Relaxed surfaces of GaNiF7 (P21/c)

Miller indices refer to the conventional cell with roughly a = 11.9 Å, b = 4.8 Å, c = 7.0 Å, beta = 95.3°. A slab's termination, or an adsorbate's site, needn't be the most stable one. Unless it was free, the lattice is the bulk crystal's, which may come from another functional.

A (100) slab (28 F, 4 Ga and 4 Ni atoms), relaxed in r2SCAN+rVV10 with the first 12 atoms held:
36
Lattice="4.7529 0 0 0 6.8819 0 0 0 24.6667" pbc="T T F"
Ga 1.182 0.699 11.024
F 1.895 2.419 11.022
Ga 1.195 4.14 11.024
F 0.481 5.86 11.022
F 4.434 1.3 11.998
F 2.696 4.741 11.998
F 2.057 0.367 12.668
F 0.319 3.808 12.668
Ga 3.558 0.968 13.643
F 2.858 2.689 13.645
Ga 3.571 4.409 13.643
F 4.272 6.13 13.645
F 4.372 0.702 6.992
F 2.758 4.143 6.992
F 0.235 3.411 7.652
F 2.142 6.852 7.652
Ni 3.562 0.446 8.465
F 2.902 2.171 8.49
Ni 3.568 3.887 8.465
F 4.228 5.612 8.49
F 0.307 1.032 9.387
F 2.069 4.473 9.387
F 2.748 0.131 10.106
F 4.382 3.572 10.106
F 0.371 1.536 14.561
F 2.005 4.977 14.561
F 2.683 0.636 15.28
F 4.446 4.077 15.28
Ni 1.185 1.222 16.202
F 1.851 2.938 16.176
Ni 1.191 4.663 16.202
F 0.525 6.379 16.176
F 4.518 1.698 17.014
F 2.611 5.139 17.014
F 1.995 0.965 17.675
F 0.381 4.406 17.675

A (100) slab (56 F, 8 Ga and 8 Ni atoms), relaxed in r2SCAN+rVV10 with the first 40 atoms held:
72
Lattice="4.7529 0 0 0 6.8819 0 0 0 36.6396" pbc="T T F"
F 4.434 1.3 11.998
F 2.696 4.741 11.998
F 2.057 0.367 12.668
F 0.319 3.808 12.668
Ga 3.558 0.968 13.643
F 2.858 2.689 13.645
Ga 3.571 4.409 13.643
F 4.272 6.13 13.645
F 0.375 1.539 14.551
F 2.002 4.98 14.551
F 2.683 0.635 15.282
F 4.446 4.076 15.282
Ni 1.18 1.223 16.196
F 1.856 2.938 16.171
Ni 1.197 4.664 16.196
F 0.52 6.379 16.171
F 4.51 1.717 16.993
F 2.62 5.158 16.993
F 1.973 0.95 17.677
F 0.404 4.391 17.677
F 2.78 3.272 18.963
F 4.349 6.713 18.963
F 0.243 2.505 19.646
F 2.133 5.946 19.646
Ni 3.573 2.998 20.443
Ni 3.556 6.439 20.443
F 2.897 1.283 20.468
F 4.233 4.724 20.468
F 0.307 0.146 21.358
F 2.07 3.587 21.358
F 4.378 2.683 22.088
F 2.751 6.124 22.088
F 1.895 1.533 22.995
Ga 1.195 3.254 22.997
F 0.481 4.974 22.995
Ga 1.182 6.695 22.997
F 4.434 0.413 23.971
F 2.696 3.854 23.971
F 0.319 2.922 24.641
F 2.057 6.363 24.641
F 4.373 0.704 6.992
F 2.757 4.145 6.992
F 0.235 3.413 7.652
F 2.142 6.854 7.652
Ni 3.562 0.447 8.464
F 2.903 2.172 8.49
Ni 3.567 3.888 8.464
F 4.226 5.613 8.49
F 0.308 1.033 9.387
F 2.069 4.474 9.387
F 2.748 0.132 10.106
F 4.381 3.573 10.106
Ga 1.182 0.7 11.024
F 1.895 2.42 11.023
Ga 1.194 4.141 11.024
F 0.481 5.861 11.023
Ga 3.559 0.081 25.615
F 2.858 1.802 25.617
Ga 3.571 3.522 25.615
F 4.272 5.243 25.617
F 0.372 0.648 26.533
F 2.005 4.089 26.533
F 4.445 3.189 27.252
F 2.684 6.63 27.252
F 1.85 2.05 28.149
F 0.527 5.491 28.149
Ni 1.186 0.333 28.175
Ni 1.191 3.774 28.175
F 4.518 0.809 28.988
F 2.611 4.25 28.988
F 1.996 0.076 29.648
F 0.38 3.517 29.648
